Relaxed crystal structures

Lu2HfN3Br (R-3m), relaxed in r2SCAN+rVV10:
{"group": "R-3m", "cell": {"a": 3.487, "c": 61.656}, "sites": [["Hf", "6c", 0, 0, 0.3549], ["N", "6c", 0, 0, 0.3192], ["N", "6c", 0, 0, 0.0484], ["Lu", "6c", 0, 0, 0.2686], ["N", "6c", 0, 0, 0.4247], ["Lu", "6c", 0, 0, 0.1084], ["Br", "6c", 0, 0, 0.1932]]}

LuHfN2Br (R-3m), relaxed in r2SCAN+rVV10:
{"group": "R-3m", "cell": {"a": 3.626, "c": 46.378}, "sites": [["Hf", "6c", 0, 0, 0.3626], ["N", "6c", 0, 0, 0.3104], ["N", "6c", 0, 0, 0.4059], ["Lu", "6c", 0, 0, 0.2433], ["Br", "6c", 0, 0, 0.1316]]}
